Relaxed structures: R-3c LaAlO3(11-20) on F-43m InP(110)

2 cells of LaAlO3(11-20) on 3 of InP(110), with [2-201] along [1-1-2]; the film is strained by −4.4% and −4.7% in the plane and +2.7% along its normal. The learned potential PET-MAD placed the film on the substrate, for up to three pairs of terminations. DFT then relaxed up to 6 Å on each side of the interface, with the rest of the substrate held and the rest of the film rigid, and the same atoms of each slab alone.

The strained slab of R-3c LaAlO3(11-20) alone (28 Al, 28 La and 84 O atoms), relaxed in r2SCAN+rVV10:
140
Lattice="4.162 5.886 0 -8.3241 5.886 0 0 0 32" pbc="T T F"
O 3.329 5.947 6.644
O -0.833 8.89 6.645
O 1.189 2.923 6.655
O -2.973 5.866 6.655
O 0.829 5.447 7.37
O -3.333 8.39 7.37
La -1.118 6.824 7.528
La -5.28 9.767 7.527
O -1.234 2.488 7.688
La -3.204 3.881 7.713
O -5.395 5.431 7.688
La -7.365 6.824 7.713
Al 0.077 3.815 7.798
Al 2.119 6.696 7.793
Al -4.085 6.758 7.798
Al -2.043 9.639 7.793
O -1.038 4.698 9.028
O 0.923 7.448 9.045
O -5.201 7.642 9.028
O -3.24 10.391 9.045
O 1.008 3.258 9.229
O 2.959 5.993 9.213
O -3.154 6.201 9.229
O -1.203 8.936 9.213
O -3.174 3.86 10.294
O -7.335 6.803 10.294
La -1.099 2.39 10.482
La -5.261 5.333 10.482
Al -2.123 5.327 10.484
La 0.977 5.342 10.547
Al -6.284 8.271 10.484
La -3.185 8.285 10.547
Al -0.048 8.269 10.484
Al -4.21 11.212 10.484
O -1.072 6.789 10.704
O -5.234 9.732 10.704
O -1.14 4.471 11.836
O -5.302 7.415 11.836
O 0.949 3.007 11.917
O -3.213 5.95 11.917
O 3.146 6.162 11.886
O 1.066 7.64 11.867
O -1.016 9.105 11.886
O -3.096 10.583 11.867
O 0.988 5.332 13.069
O -3.175 8.275 13.069
La -1.092 6.804 13.224
La -5.254 9.747 13.224
La -3.173 3.861 13.284
Al -0.053 3.861 13.253
La -7.335 6.804 13.284
Al -4.215 6.804 13.253
Al 2.028 6.804 13.253
Al -2.134 9.747 13.253
O -1.093 2.389 13.437
O -5.255 5.332 13.437
O -1.048 4.705 14.596
O 3.022 5.962 14.599
O -5.211 7.648 14.596
O -1.14 8.905 14.599
O 1.032 3.235 14.658
O -3.13 6.178 14.658
O 0.942 7.432 14.654
O -3.22 10.375 14.654
O -3.174 3.861 15.816
O -7.336 6.804 15.816
La -1.092 2.39 15.972
La -5.254 5.333 15.972
Al -2.134 5.332 16
La 0.989 5.332 16.032
Al -6.296 8.275 16
La -3.173 8.275 16.032
Al -0.053 8.275 16
Al -4.215 11.218 16
O -1.093 6.803 16.184
O -5.255 9.746 16.184
O -1.14 4.49 17.347
O 3.114 6.176 17.343
O -5.302 7.434 17.347
O -1.049 9.119 17.343
O 0.942 3.017 17.402
O -3.22 5.96 17.402
O 1.032 7.65 17.405
O -3.13 10.593 17.405
O 0.988 5.332 18.563
O -3.175 8.275 18.563
Al -0.053 3.861 18.748
Al -4.215 6.804 18.748
La -1.092 6.804 18.719
Al 2.028 6.804 18.747
La -5.254 9.747 18.719
Al -2.134 9.747 18.747
La -3.173 3.861 18.779
La -7.335 6.804 18.779
O -1.093 2.389 18.931
O -5.255 5.332 18.931
O 1.057 3.214 20.109
O -1.024 4.691 20.119
O 3.032 5.96 20.079
O -3.105 6.157 20.109
O 0.941 7.425 20.148
O -5.186 7.634 20.119
O -1.13 8.903 20.079
O -3.221 10.368 20.148
O -3.155 3.847 21.302
O -7.317 6.79 21.302
La -1.101 2.399 21.423
La -5.263 5.342 21.423
Al -2.129 5.325 21.508
La 0.982 5.336 21.496
Al -6.291 8.268 21.508
La -3.18 8.279 21.496
Al -0.041 8.271 21.509
Al -4.203 11.214 21.509
O -1.098 6.807 21.668
O -5.26 9.75 21.668
O 0.882 3.06 22.775
O -3.28 6.003 22.775
O 3.08 6.193 22.76
O -1.082 9.136 22.76
O -1.151 4.521 22.937
O -5.313 7.464 22.937
O 1.031 7.633 22.954
O -3.131 10.575 22.954
Al 0.033 3.762 24.194
Al -4.129 6.705 24.194
Al 2.15 6.762 24.19
Al -2.012 9.705 24.19
O 0.843 5.436 24.331
La -1.132 6.834 24.259
O -3.319 8.379 24.331
La -5.294 9.777 24.259
La -3.201 3.886 24.429
La -7.363 6.829 24.429
O -1.257 2.509 24.612
O -5.419 5.452 24.612
O 1.243 3 25.348
O -2.919 5.943 25.348
O 3.273 5.874 25.337
O -0.888 8.817 25.337
